Relaxed point defects in Ca2YHf3Sb6 (C2/m)

Each is one defect in a periodic cell, named by the atoms that it adds and removes. Nearby atoms may have rearranged, and its site needn't be the most stable one. Unless it was free, the lattice is the bulk crystal's, which may come from another functional.

One Ca vacancy (Ca7Hf12Sb24Y4), relaxed in r2SCAN:
47
Lattice="6.0835 6.3289 -7.1321 6.0835 -6.3289 -7.1321 -26.7707 0 14.2665" pbc="T T T"
Sb 4.907 2.09 -9.073
Sb 4.912 -2.157 -9.043
Ca 2.463 -2.132 -7.142
Y 6.084 -0.043 -7.132
Ca 2.449 2.102 -7.142
Ca 6.084 4.264 -7.132
Sb 3.72 -4.239 -5.229
Sb 0.005 -2.096 -5.199
Sb -3.639 -0.007 -5.193
Sb 3.665 -0.009 -5.192
Sb -0.009 2.093 -5.212
Sb 3.637 4.241 -5.199
Hf 1.271 -4.207 -3.584
Hf -6.116 -0.033 -3.587
Hf 1.205 0.013 -3.55
Hf -2.426 2.125 -3.552
Hf 1.21 4.189 -3.551
Hf -2.407 -2.09 -3.542
Sb -4.876 2.09 -1.961
Sb -4.85 -2.086 -1.931
Sb -8.56 0.003 -1.937
Sb -1.205 0.063 -1.917
Ca -7.302 -2.092 0.001
Y -10.988 0.028 0.014
Y -3.616 0.028 -0.012
Ca -7.302 2.101 0.001
Y -7.302 6.322 0.001
Sb -9.754 -2.086 1.933
Sb -6.044 0.003 1.939
Sb -13.399 0.063 1.92
Sb -9.727 2.09 1.963
Hf -12.197 -2.09 3.545
Hf -15.875 -4.207 3.587
Hf -15.808 0.013 3.553
Hf -8.488 -0.033 3.589
Hf -12.178 2.125 3.555
Hf -15.813 4.189 3.554
Sb -18.324 -4.239 5.232
Sb -14.609 -2.096 5.202
Sb -18.269 -0.009 5.195
Sb -10.965 -0.007 5.195
Sb -14.595 2.093 5.215
Sb -18.241 4.241 5.201
Ca -17.066 -2.132 7.145
Ca -17.052 2.102 7.144
Sb -19.515 -2.157 9.045
Sb -19.511 2.09 9.075

One Y vacancy (Ca8Hf12Sb24Y3), relaxed in r2SCAN:
47
Lattice="6.0835 6.3289 -7.1321 6.0835 -6.3289 -7.1321 -26.7707 0 14.2665" pbc="T T T"
Sb 4.901 -2.044 -9.094
Sb 4.901 2.044 -9.094
Ca 6.084 -4.163 -7.132
Ca 2.491 -2.063 -7.137
Ca 2.491 2.063 -7.137
Ca 6.084 4.163 -7.132
Sb 3.644 -4.225 -5.203
Sb 0.009 -2.083 -5.208
Sb -3.622 0 -5.172
Sb 3.726 0 -5.17
Sb 0.009 2.083 -5.208
Sb 3.644 4.225 -5.203
Hf 1.207 -4.221 -3.557
Hf -2.409 -2.151 -3.551
Hf -6.092 0 -3.565
Hf 1.261 0 -3.578
Hf -2.409 2.151 -3.551
Hf 1.207 4.221 -3.557
Sb -4.84 -2.106 -1.921
Sb -8.541 0 -1.91
Sb -1.217 0 -1.938
Sb -4.84 2.106 -1.921
Ca -7.302 -2.116 0.001
Y -10.967 0 0.011
Y -3.637 0 -0.009
Ca -7.302 2.116 0.001
Sb -9.763 -2.106 1.923
Sb -13.386 0 1.94
Sb -6.062 0 1.913
Sb -9.763 2.106 1.923
Hf -15.811 -4.221 3.56
Hf -12.195 -2.151 3.553
Hf -15.865 0 3.58
Hf -8.512 0 3.567
Hf -12.195 2.151 3.553
Hf -15.811 4.221 3.56
Sb -18.248 -4.225 5.205
Sb -14.612 -2.083 5.21
Sb -18.329 0 5.173
Sb -10.982 0 5.174
Sb -14.612 2.083 5.21
Sb -18.248 4.225 5.205
Ca -17.095 -2.063 7.14
Y -13.385 0 7.133
Ca -17.095 2.063 7.14
Sb -19.505 -2.044 9.096
Sb -19.505 2.044 9.096

One Hf vacancy (Ca8Hf11Sb24Y4), relaxed in r2SCAN:
47
Lattice="6.0835 6.3289 -7.1321 6.0835 -6.3289 -7.1321 -26.7707 0 14.2665" pbc="T T T"
Sb 4.861 -2.102 -9.065
Sb 4.861 2.102 -9.065
Ca 2.43 -2.111 -7.1
Y 6.052 0 -7.123
Ca 2.43 2.111 -7.1
Sb -0.025 -2.08 -5.191
Sb -3.637 0 -5.189
Sb 3.676 0 -5.153
Sb -0.025 2.08 -5.191
Sb 3.619 -4.263 -5.147
Sb 3.619 4.263 -5.147
Hf 1.253 -4.228 -3.562
Hf -2.435 -2.141 -3.565
Hf -6.066 0 -3.556
Hf 1.197 0 -3.574
Hf -2.435 2.141 -3.565
Hf 1.253 4.228 -3.562
Sb -8.545 0 -1.977
Sb -4.844 -2.08 -1.939
Sb -1.233 0 -1.941
Sb -4.844 2.08 -1.939
Ca -7.3 -2.111 -0.03
Y -10.922 0 -0.007
Ca -7.3 2.111 -0.03
Y -3.623 0 0.059
Sb -9.73 -2.102 1.934
Sb -13.287 0 1.939
Sb -6.079 0 1.936
Sb -9.73 2.102 1.934
Hf -15.82 -4.132 3.568
Hf -12.206 -2.101 3.564
Hf -8.518 0 3.567
Hf -12.206 2.101 3.564
Hf -15.82 4.132 3.568
Sb -14.572 -2.066 5.148
Sb -14.572 2.066 5.148
Sb -18.253 -4.236 5.201
Sb -18.353 0 5.197
Sb -10.958 0 5.198
Sb -18.253 4.236 5.201
Ca -17.024 -2.078 7.081
Y -13.414 0 7.075
Ca -17.024 2.078 7.081
Ca -20.7 -4.251 7.187
Ca -20.7 4.251 7.187
Sb -19.47 -2.093 9.067
Sb -19.47 2.093 9.067

One Sb vacancy (Ca8Hf12Sb23Y4), relaxed in r2SCAN:
47
Lattice="6.0835 6.3289 -7.1321 6.0835 -6.3289 -7.1321 -26.7707 0 14.2665" pbc="T T T"
Sb 4.893 -2.115 -9.036
Sb 4.893 2.115 -9.036
Ca 2.431 -2.086 -7.147
Ca 2.431 2.086 -7.147
Sb 3.641 -4.226 -5.198
Sb -0.004 -2.089 -5.215
Sb -3.613 0 -5.192
Sb 3.648 0 -5.179
Sb -0.004 2.089 -5.215
Sb 3.641 4.226 -5.198
Hf 1.185 -4.19 -3.576
Hf -2.409 -2.13 -3.577
Hf -6.081 0 -3.585
Hf -2.409 2.13 -3.577
Hf 1.185 4.19 -3.576
Hf 1.21 0 -3.547
Sb -4.836 -2.064 -1.914
Sb -8.53 0 -1.944
Sb -1.241 0 -1.924
Sb -4.836 2.064 -1.914
Y -10.894 0 -0.059
Ca -7.312 -2.119 -0.005
Y -3.63 0 0.044
Ca -7.312 2.119 -0.005
Sb -9.757 -2.073 1.931
Sb -6.076 0 1.934
Sb -9.757 2.073 1.931
Hf -15.822 -4.196 3.564
Hf -12.097 -2.258 3.618
Hf -16.019 0 3.644
Hf -8.494 0 3.586
Hf -12.097 2.258 3.618
Hf -15.822 4.196 3.564
Sb -14.578 -2.054 5.127
Sb -11.015 0 5.113
Sb -14.578 2.054 5.127
Sb -18.25 -4.236 5.213
Sb -18.329 0 5.23
Sb -18.25 4.236 5.213
Ca -17.018 -2.115 7.137
Y -13.385 0 7.11
Ca -17.018 2.115 7.137
Ca -20.657 -4.27 7.187
Y -20.721 0 7.177
Ca -20.657 4.27 7.187
Sb -19.478 -2.103 9.057
Sb -19.478 2.103 9.057
